Relaxed structures: F-43m InSb(111)A on Fddd RuAl2(001)

4 cells of InSb(111)A on 4 of RuAl2(001), with [1-10] along [110]; the film is strained by +1.8% and −0.4% in the plane and −0.4% along its normal. The learned potential PET-MAD placed the film on the substrate, for up to three pairs of terminations. DFT then relaxed up to 6 Å on each side of the interface, with the rest of the substrate held and the rest of the film rigid, and the same atoms of each slab alone.

The interface (88 Al, 24 In, 44 Ru and 24 Sb atoms), relaxed in r2SCAN+rVV10:
180
Lattice="9.2459 0 0 4.4688 8.0941 0 0 0 60.48" pbc="T T F"
Al 3.486 0.654 7.309
Al 8.109 0.654 7.309
Al 3.365 3.387 7.306
Al 7.988 3.387 7.306
Al 5.72 4.701 7.309
Al 10.343 4.701 7.309
Al 5.599 7.434 7.306
Al 10.222 7.434 7.306
Ru 1.117 2.02 7.508
Ru 5.74 2.02 7.508
Ru 3.351 6.067 7.508
Ru 7.974 6.067 7.508
Al 2.26 1.321 9.576
Al 6.883 1.321 9.576
Al 4.587 2.719 9.574
Al 9.21 2.719 9.574
Al 4.494 5.368 9.576
Al 9.117 5.368 9.576
Al 6.821 6.766 9.574
Al 11.444 6.766 9.574
Ru 2.232 4.043 9.653
Ru 6.855 4.043 9.653
Ru 4.466 8.09 9.653
Ru 9.089 8.09 9.653
Al 4.566 1.334 11.781
Al 9.189 1.334 11.781
Al 2.29 2.709 11.781
Al 6.913 2.709 11.781
Ru 4.545 4.045 11.81
Ru 9.168 4.045 11.81
Al 6.8 5.381 11.781
Al 11.423 5.381 11.781
Al 4.525 6.756 11.781
Al 9.148 6.756 11.781
Ru 6.779 8.092 11.81
Ru 11.402 8.092 11.81
Al 1.172 0.692 13.972
Al 5.795 0.692 13.972
Ru 3.429 2.024 13.972
Ru 8.052 2.024 13.972
Al 5.686 3.356 13.972
Al 10.309 3.356 13.972
Al 3.406 4.739 13.972
Al 8.029 4.739 13.972
Ru 5.663 6.071 13.972
Ru 10.286 6.071 13.972
Al 7.92 7.403 13.972
Al 12.543 7.403 13.972
Al 3.483 0.692 16.165
Al 8.106 0.692 16.165
Ru 1.117 2.024 16.165
Ru 5.74 2.024 16.165
Al 3.374 3.356 16.165
Al 7.997 3.356 16.165
Al 5.718 4.739 16.165
Al 10.341 4.739 16.165
Ru 3.352 6.071 16.165
Ru 7.975 6.071 16.165
Al 5.609 7.403 16.165
Al 10.232 7.403 16.165
Ru 0 0 18.358
Ru 4.623 0 18.358
Al 2.257 1.332 18.358
Al 6.88 1.332 18.358
Al 4.6 2.715 18.358
Al 9.223 2.715 18.358
Ru 2.234 4.047 18.358
Ru 6.857 4.047 18.358
Al 4.492 5.379 18.358
Al 9.114 5.379 18.358
Al 6.835 6.762 18.358
Al 11.458 6.762 18.358
Ru 2.312 0 20.551
Ru 6.934 0 20.551
Al 4.569 1.332 20.551
Al 9.191 1.332 20.551
Al 2.289 2.715 20.551
Al 6.912 2.715 20.551
Ru 4.546 4.047 20.551
Ru 9.169 4.047 20.551
Al 6.803 5.379 20.551
Al 11.426 5.379 20.551
Al 4.523 6.762 20.551
Al 9.146 6.762 20.551
Al 1.172 0.692 22.744
Al 5.795 0.692 22.744
Ru 3.429 2.024 22.744
Ru 8.052 2.024 22.744
Al 5.686 3.356 22.744
Al 10.309 3.356 22.744
Al 3.406 4.739 22.744
Al 8.029 4.739 22.744
Ru 5.663 6.071 22.744
Ru 10.286 6.071 22.744
Al 7.92 7.403 22.744
Al 12.543 7.403 22.744
Al 3.481 0.692 24.937
Al 8.11 0.691 24.938
Ru 5.742 2.024 24.932
Ru 10.361 2.023 24.937
Al 3.362 3.358 24.931
Al 8.002 3.355 24.94
Al 5.718 4.739 24.934
Al 10.332 4.743 24.942
Ru 7.973 6.074 24.935
Ru 12.594 6.074 24.936
Al 5.608 7.403 24.943
Al 10.232 7.403 24.936
Ru 9.246 0.006 27.145
Al 2.262 1.34 27.135
Al 6.882 1.335 27.125
Al 4.606 2.733 27.103
Al 9.222 2.718 27.149
Ru 11.468 4.046 27.13
Ru 6.868 4.058 27.12
Al 4.493 5.406 27.12
Al 9.111 5.383 27.146
Al 6.836 6.773 27.142
Al 11.446 6.763 27.142
Ru 9.09 8.087 27.124
Ru 6.903 0.022 29.314
Al 4.549 1.353 29.281
Al 2.258 2.741 29.337
Al 6.863 2.714 29.312
Ru 4.529 4.04 29.258
Ru 9.146 4.052 29.347
Al 6.806 5.369 29.336
Ru 2.302 0.01 29.352
Al 9.156 1.322 29.355
Al 11.495 5.396 29.352
Al 4.526 6.725 29.371
Al 9.169 6.778 29.351
In 5.563 0.421 31.793
In 1.505 1.335 31.79
Sb 5.037 3.332 31.77
In 7.844 3.909 31.807
Sb 10.715 4.224 31.804
Sb 7.55 6.955 31.802
Sb 12.817 7.779 31.773
In 6.902 0.011 34.525
In 4.489 4.033 34.527
In 9.127 4.049 34.546
In 6.729 8.068 34.519
Sb 2.192 2.662 35.49
Sb 6.817 2.682 35.504
Sb 4.424 6.71 35.473
Sb 9.068 6.735 35.495
In 2.195 2.63 38.333
In 6.818 2.63 38.333
In 4.429 6.677 38.333
In 9.052 6.677 38.333
Sb 4.516 1.272 39.259
Sb 9.139 1.272 39.259
Sb 6.75 5.319 39.259
Sb 11.373 5.319 39.259
In 4.532 1.281 42.088
In 9.155 1.281 42.088
In 6.766 5.328 42.088
In 11.389 5.328 42.088
Sb 4.465 3.97 43.015
Sb 9.088 3.97 43.015
Sb 6.699 8.017 43.015
Sb 11.322 8.017 43.015
In 4.481 3.979 45.844
In 9.103 3.979 45.844
In 6.715 8.026 45.844
In 11.338 8.026 45.844
Sb 2.179 2.621 46.77
Sb 6.802 2.621 46.77
Sb 4.413 6.668 46.77
Sb 9.036 6.668 46.77
In 2.166 2.471 49.625
In 6.784 2.603 49.638
In 4.503 6.708 49.623
In 8.91 6.712 49.624
Sb 11.337 5.286 50.264
Sb 9.084 1.246 50.653
Sb 4.501 1.251 50.664
Sb 6.712 5.269 50.658
In 11.386 5.334 53.201

The strained slab of F-43m InSb(111)A alone (24 In and 24 Sb atoms), relaxed in r2SCAN+rVV10:
48
Lattice="9.2459 0 0 4.4688 8.0941 0 0 0 34.56" pbc="T T F"
In 4.743 1.45 6.519
In 9.012 1.489 6.516
Sb 4.203 4.187 6.52
Sb 9.52 4.269 6.527
In 6.842 5.169 6.517
Sb 11.347 7.747 6.519
Sb 6.726 8.077 6.572
In 4.497 4.039 9.376
In 9.149 4.049 9.375
In 6.734 8.081 9.444
In 11.36 8.076 9.375
Sb 6.83 2.681 10.329
Sb 2.204 2.68 10.36
Sb 4.423 6.717 10.356
Sb 9.062 6.725 10.359
In 2.178 2.664 13.176
In 6.801 2.664 13.176
In 4.412 6.711 13.176
In 9.035 6.711 13.176
Sb 4.499 1.306 14.102
Sb 9.122 1.306 14.102
Sb 6.734 5.353 14.102
Sb 11.357 5.353 14.102
In 4.515 1.315 16.931
In 9.138 1.315 16.931
In 6.749 5.362 16.931
In 11.372 5.362 16.931
Sb 4.448 4.004 17.858
Sb 9.071 4.004 17.858
Sb 6.682 8.051 17.858
Sb 11.305 8.051 17.858
In 4.464 4.013 20.687
In 9.087 4.013 20.687
In 6.698 8.06 20.687
In 11.321 8.06 20.687
Sb 2.162 2.655 21.613
Sb 6.785 2.655 21.613
Sb 4.396 6.702 21.613
Sb 9.019 6.702 21.613
In 2.149 2.505 24.468
In 6.768 2.636 24.481
In 4.486 6.742 24.466
In 8.893 6.746 24.467
Sb 11.321 5.32 25.107
Sb 4.484 1.284 25.507
Sb 9.067 1.279 25.496
Sb 6.696 5.303 25.501
In 11.369 5.367 28.043

The strained slab of F-43m InSb(111)A alone (24 In and 24 Sb atoms), relaxed in r2SCAN+rVV10:
48
Lattice="9.2459 0 0 4.4688 8.0941 0 0 0 35.84" pbc="T T F"
Sb 2.758 2.476 6.758
In 2.804 0.237 8.753
In 4.652 3.596 8.761
In 10.065 3.599 8.752
In 11.895 7.871 9.454
Sb 7.37 2.595 9.6
Sb 9.472 6.439 9.584
Sb 5.089 6.459 9.6
Sb 2.739 2.466 10.495
In 7.328 2.487 12.537
In 4.972 6.479 12.537
In 9.528 6.477 12.528
In 2.712 2.455 13.169
Sb 5.024 1.091 13.608
Sb 9.647 1.091 13.608
Sb 7.259 5.138 13.608
Sb 11.881 5.138 13.608
In 5.04 1.1 16.437
In 9.663 1.1 16.437
In 7.274 5.147 16.437
In 11.897 5.147 16.437
Sb 4.973 3.789 17.364
Sb 9.596 3.789 17.364
Sb 7.207 7.836 17.364
Sb 11.83 7.836 17.364
In 4.989 3.798 20.192
In 9.612 3.798 20.192
In 7.223 7.845 20.192
In 11.846 7.845 20.192
Sb 2.687 2.44 21.119
Sb 7.31 2.44 21.119
Sb 4.921 6.487 21.119
Sb 9.544 6.487 21.119
In 2.703 2.449 23.948
In 7.326 2.449 23.948
In 4.937 6.496 23.948
In 9.56 6.496 23.948
Sb 9.644 1.087 24.823
Sb 5.022 1.105 24.89
Sb 7.241 5.125 24.884
Sb 11.893 5.126 24.889
In 5.025 0.444 27.64
In 9.636 1.076 27.64
In 7.766 5.429 27.643
In 11.326 5.438 27.643
Sb 9.557 3.678 28.912
Sb 7.099 7.843 28.914
Sb 11.883 7.861 28.93
